Relaxed structures: amorphous Hf72Zr17Ba11 oxide

A learned potential made each cell by melting and quenching, and DFT then relaxed it at 0 K.

A cell of the glass, with its volume free (Ba4Hf25O66Zr6), relaxed in r2SCAN+rVV10:
101
Lattice="11.0834 0 0 0 11.0834 0 0 0 11.0834" pbc="T T T"
O 6.154 3.938 0.006
O 4.505 8.868 0.136
O 0.508 3.242 0.188
Hf 8.778 8.446 0.247
O 8.518 10.605 0.182
O 8.727 4.314 0.298
O 5.873 0.494 0.608
O 3.222 1.848 0.598
Zr 10.389 0.047 0.737
O 7.492 6.71 0.824
Ba 3.719 4.602 0.894
O 9.411 2.002 0.95
Hf 7.394 2.656 0.969
O 1.72 6.29 1.005
Hf 5.703 7.656 1.463
O 2.845 10.564 1.631
O 9.826 7.551 1.911
O 7.352 9.003 1.931
Hf 8.749 5.624 1.997
O 0.647 1.027 2.108
Hf 10.933 3.02 2.115
Hf 2.748 1.464 2.531
O 7.484 4.073 2.497
O 10.566 4.954 2.494
Hf 6.254 10.677 2.5
O 7.3 1.384 2.567
O 5.264 6.084 2.556
Hf 0.784 6.664 2.628
O 9.798 10.475 2.653
O 4.913 9.041 2.777
O 1.549 8.49 2.975
O 1.574 3.133 3.173
O 4.435 0.458 3.319
O 4.009 2.946 3.363
Hf 3.08 9.603 3.48
O 9.864 2.189 3.693
O 7.922 6.311 3.68
Hf 9.48 8.772 3.695
Hf 6.27 5.023 3.975
O 1.977 5.866 3.977
Hf 10.949 0.379 4.164
O 2.017 0.284 4.271
O 10.33 7.064 4.419
O 6.583 10.998 4.449
Hf 8.044 1.773 4.521
O 6.396 3.063 4.592
Hf 2.753 4.161 4.629
Hf 4.992 1.658 4.936
O 10.89 9.606 4.879
O 4.553 5.036 5.106
O 8.117 8.643 5.172
O 3.414 8.727 5.282
O 9.023 0.214 5.379
Hf 8.733 6.636 5.679
O 0.291 1.482 5.886
O 3.444 2.606 5.855
O 6.947 5.676 5.851
Ba 1.227 7.466 6.03
O 8.644 2.993 6.081
O 1.312 4.167 6.186
Zr 7.262 10.26 6.248
O 4.183 0.301 6.275
O 6.651 1.3 6.339
Hf 2.216 1.081 6.477
O 9.896 5.199 6.519
Hf 10.562 3.225 6.747
Zr 3.875 9.537 7.01
Zr 5.378 5.218 7.102
O 5.91 9.059 7.196
O 1.915 10.307 7.171
O 9.457 7.587 7.336
O 3.462 5.636 7.466
Hf 7.59 2.394 7.776
O 5.94 3.527 7.866
Ba 10.491 10.571 7.942
O 1.668 2.195 8.057
O 7.85 11.072 8.095
O 9.642 2.037 8.155
Zr 1.957 4.617 8.182
Hf 9.968 5.999 8.478
O 0.872 6.418 8.535
O 6.3 6.413 8.518
O 3.588 8.232 8.521
O 10.987 4.076 8.679
O 8.418 4.4 8.848
Hf 5.402 8.149 9.342
O 5.161 10.492 9.329
O 2.775 3.792 9.754
O 2.452 0.093 9.856
Hf 7.035 10.964 9.94
O 7.706 1.929 9.972
Zr 9.793 2.937 10.048
O 10.994 1.075 10.127
Hf 1.814 2.005 10.101
O 9.117 6.829 10.085
O 7.193 8.874 10.052
Hf 7.131 5.439 10.216
Ba 1.812 8.122 10.428
O 5.31 6.594 10.764
O 10.623 9.305 10.921
Hf 3.974 10.889 11.04

A cell of the glass, with its volume free (Ba4Hf25O66Zr6), relaxed in r2SCAN+rVV10:
101
Lattice="11.0405 0 0 0 11.0405 0 0 0 11.0405" pbc="T T T"
Hf 3.062 9.704 0.23
Zr 8.722 7.294 0.288
Ba 7.848 2.16 0.386
Hf 6.674 9.806 0.416
Zr 1.994 3.961 0.478
O 9.754 4.123 0.5
O 5.658 0.567 0.654
O 3.863 3.423 0.947
O 10.628 7.933 0.856
O 4.859 8.783 1.039
O 1.585 2.045 1.136
O 5.978 5.753 1.063
O 3.27 5.857 1.097
O 1.013 10.588 1.203
Hf 10.04 10.008 1.271
Hf 1.25 6.874 1.493
Hf 4.129 1.503 1.603
O 7.307 8.269 1.738
O 8.031 10.689 1.748
O 2.46 8.395 1.828
O 1.024 4.834 2.064
O 8.827 6.148 2.186
O 3.404 10.715 2.185
Hf 4.584 4.735 2.385
O 5.532 2.723 2.538
Zr 10.159 4.156 2.571
Hf 6.832 6.649 2.846
Zr 1.316 0.886 2.86
O 8.575 2.945 2.918
O 10.323 0.186 3.066
Hf 4.003 8.851 3.117
O 4.846 6.969 3.182
O 9.646 8.954 3.216
O 0.561 7.113 3.347
O 3.003 1.999 3.353
O 0.062 2.537 3.492
O 6.402 4.862 3.694
Hf 7.671 9.904 3.651
O 7.448 0.918 3.953
Hf 9.667 7.013 4.003
O 5.667 9.819 4.026
Hf 6.798 2.845 4.083
O 3.531 4.576 4.079
O 10.06 5.091 4.338
Hf 9.465 1.541 4.363
O 7.677 7.643 4.361
O 1.453 10.606 4.477
O 3.495 8.7 4.985
Hf 10.666 9.802 4.974
Hf 3.601 2.812 5.19
O 8.786 10.399 5.284
Ba 1.378 5.608 5.429
O 3.64 0.785 5.55
O 5.525 2.826 5.565
O 8.398 2.829 5.655
O 10.332 7.851 5.749
O 10.718 0.835 5.78
Ba 4.936 6.324 5.91
Hf 4.652 10.099 5.98
O 1.757 2.549 6.114
Hf 1.723 0.473 6.362
O 9.087 5.747 6.881
O 5.58 8.499 6.897
O 0.473 9.787 6.942
O 3.483 4.258 6.99
Hf 8.176 4.082 7.172
O 3.053 10.182 7.292
O 2.656 7.184 7.408
O 6.372 4.662 7.559
O 5.72 10.984 7.57
Hf 9.687 7.424 7.721
O 8.371 8.857 7.969
Ba 9.279 0.356 8.062
Zr 1.902 3.039 8.129
O 0.812 4.834 8.094
Hf 1.811 8.909 8.176
O 1.067 1.137 8.303
O 3.774 2.061 8.321
Hf 6.435 9.198 8.499
Hf 4.821 3.925 8.603
O 0.4 7.496 8.616
O 9.12 3.308 8.72
Hf 2.305 6.114 9.049
O 4.542 5.937 9.261
Hf 5.007 0.776 9.383
O 5.932 2.598 9.637
O 2.932 4.184 9.606
O 9.209 6.309 9.596
Hf 10.378 4.585 9.727
O 7.071 10.852 9.693
O 4.694 9.761 9.777
O 1.567 9.999 9.847
O 0.744 2.993 10
O 2.863 7.763 10.23
O 6.584 7.91 10.201
Zr 0.983 0.892 10.48
O 3.279 0.754 10.747
O 0.952 5.689 10.662
O 10.094 0.536 10.842
Hf 4.815 6.971 10.947
O 8.758 9.2 10.884

A cell of the glass, with its volume free (Ba3Hf25O65Zr6), relaxed in r2SCAN+rVV10:
99
Lattice="11.0116 0 0 0 11.0116 0 0 0 11.0116" pbc="T T T"
O 1.73 1.734 0.148
O 0.825 8.604 0.069
Hf 3.683 7.359 0.167
Zr 10.348 7.352 0.181
O 6.774 10.517 0.415
O 3.551 0.226 0.563
O 9.172 1.524 0.656
Hf 7.439 8.449 0.669
Hf 5.403 3.93 1.017
O 4.87 5.912 1.095
O 10.826 5.686 1.229
O 6.65 2.353 1.704
O 0.775 10.821 1.669
O 3.869 2.755 1.777
O 9.054 7.447 1.96
O 3.451 7.843 2.077
Hf 9.942 0.64 2.228
Zr 2.179 1.425 2.178
O 8.756 9.965 2.257
O 0.132 2.355 2.465
O 6.523 8.141 2.559
O 8.68 4.344 2.881
O 5.668 4.473 3.013
Hf 9.979 5.838 3.018
Ba 5.529 10.857 2.955
Hf 4.607 6.53 3.131
O 3.137 0.169 3.28
O 3.101 5.186 3.535
O 0.53 7.092 3.531
O 8.409 1.324 3.602
Hf 7.361 3.095 3.59
Hf 8.262 8.579 3.589
Hf 3.995 3.386 3.797
O 2.187 2.595 3.907
Ba 1.578 9.447 4.098
O 10.827 0.611 4.274
O 5.596 2.093 4.302
O 0.12 4.677 4.386
Hf 0.241 2.651 4.566
O 8.718 6.838 4.679
Hf 1.555 6.105 4.839
O 7.29 9.931 4.778
O 5.681 6.336 4.905
O 3.28 7.221 4.857
O 9.802 9.32 4.879
Zr 9.069 0.274 5.309
O 7.138 3.965 5.486
O 9.524 2.486 5.732
O 3.997 3.473 5.792
O 4.648 9.147 5.93
Hf 7.357 5.903 6.01
O 0.719 7.522 6.13
O 7.4 0.926 6.428
Hf 5.584 2.191 6.372
O 1.314 2.583 6.378
Hf 4.518 7.165 6.461
Hf 9.884 8.088 6.481
O 4.826 0.428 6.559
O 1.844 10.714 6.577
Zr 6.472 9.85 6.691
O 6.511 7.708 6.819
O 1.672 5.488 7
O 9.115 6.36 7.16
O 10.153 0.646 7.288
Hf 2.723 3.826 7.323
O 8.524 9.539 7.285
Hf 3.523 10.065 7.406
Zr 8.669 2.28 7.608
O 4.323 5.401 7.668
O 3.015 8.094 7.654
Hf 1.105 1.067 7.779
O 6.756 2.873 7.901
O 6.979 5.435 8.044
O 4.304 2.715 8.13
O 10.839 8.634 8.22
Hf 1.348 7.063 8.309
O 5.396 9.88 8.492
O 1.83 2.792 8.844
O 9.347 3.724 8.836
Hf 5.564 4.197 8.846
O 2.864 0.345 8.939
Hf 8.74 5.627 9.002
Zr 9.574 10.223 8.971
O 8.322 0.898 9.189
O 0.316 0.104 9.508
O 10.676 6.26 9.451
O 2.431 6.47 9.879
Hf 3.424 2.023 10.102
O 5.39 1.305 10.164
O 3.241 9.134 10.264
O 4.17 3.925 10.38
Hf 4.99 10.254 10.394
O 6.815 3.737 10.504
O 8.213 6.76 10.578
O 9.077 9.146 10.58
Hf 7.308 1.555 10.91
O 5.578 8.263 10.877
Hf 1.695 10.418 10.855
Ba 10.955 3.484 10.961

A cell of the glass, with its volume free (Ba4Hf25O66Zr6), relaxed in r2SCAN+rVV10:
101
Lattice="10.9925 0 0 0 10.9925 0 0 0 10.9925" pbc="T T T"
Ba 9.639 4.628 0.044
Hf 5.681 6.461 0.161
O 10.083 0.692 0.296
O 4.402 7.977 0.523
O 9.92 8.74 0.592
O 1.777 9.868 0.68
O 8.315 2.522 0.941
Hf 2.861 0.843 1.01
O 3.881 2.672 1.032
Hf 6.233 2.861 1.202
O 7.606 7.122 1.184
Hf 10.92 10.51 1.522
O 10.929 6.389 1.645
O 6.286 0.929 1.662
O 5.322 5.116 1.656
O 2.402 5.288 1.825
O 1.271 0.883 2.208
Hf 9.465 7.484 2.404
O 10.885 3.645 2.559
Hf 3.749 4.055 2.62
O 3.757 10.898 2.623
Zr 9.073 2.967 2.92
O 7.081 3.687 2.931
Ba 3.157 8.321 2.9
O 8.854 5.365 2.962
O 9.909 9.45 2.953
O 9.732 1.067 3.212
Hf 0.857 5.375 3.197
Hf 6.691 5.863 3.229
O 5.044 2.53 3.265
Zr 5.519 0.469 3.36
O 5.434 7.457 3.608
O 6.971 9.915 3.562
O 2.404 3.89 4.089
O 4.828 5.002 4.079
O 10.632 7.011 4.109
O 8.015 7.387 4.052
Zr 8.82 10.64 4.309
O 2.103 6.564 4.48
O 7.124 1.259 4.63
Ba 0.989 1.755 4.622
Hf 6.216 3.272 4.924
O 8.84 3.326 4.985
Zr 6.453 8.463 4.992
O 7.121 5.208 5.109
Hf 9.17 5.598 5.059
O 0.074 4.703 5.164
Hf 3.354 5.277 5.52
O 10.309 9.675 5.476
O 4.852 1.561 5.561
O 2.164 9.218 5.748
O 5.071 9.925 5.74
Hf 0.518 8.011 5.767
O 7.73 9.886 6.016
O 9.29 0.866 6.146
O 4.836 4.001 6.285
O 9.467 7.149 6.422
Hf 6.458 0.479 6.493
O 3.958 6.816 6.585
O 6.915 2.574 6.947
O 2.407 3.926 6.904
O 6.668 7.61 6.851
O 2.354 0.973 6.983
Hf 9.008 2.652 6.97
Hf 3.885 2.444 7.131
O 1.1 6.552 7.124
Hf 3.375 10.061 7.063
Zr 0.478 4.548 7.193
O 9.281 4.765 7.157
Hf 9.39 10.035 7.337
O 0.07 2.531 7.53
O 0.054 8.816 7.739
O 4.838 0.531 7.904
Hf 8.199 6.702 7.894
O 6.665 5.354 8.055
Hf 5.168 6.988 8.083
O 7.454 0.258 8.285
O 8.474 8.744 8.531
O 4.441 8.914 8.6
Hf 1.042 0.878 8.65
O 10.085 0.333 8.785
O 2.153 10.144 8.764
O 4.534 3.108 8.861
Hf 6.474 3.575 8.907
Zr 0.352 7.192 8.949
O 8.524 2.822 9.034
O 0.433 5.091 9.151
O 9.385 6.748 9.611
O 6.692 7.386 9.642
O 4.486 5.938 9.652
Hf 5.778 10.954 9.651
O 1.92 7.413 10.036
Hf 8.525 1.111 10.189
O 1.827 1.653 10.227
O 6.389 1.77 10.217
Ba 2.621 4.38 10.295
Hf 3.076 8.991 10.322
Hf 8.275 8.418 10.523
O 7.464 10.275 10.644
O 6.698 4.413 10.712
O 4.14 10.785 10.744
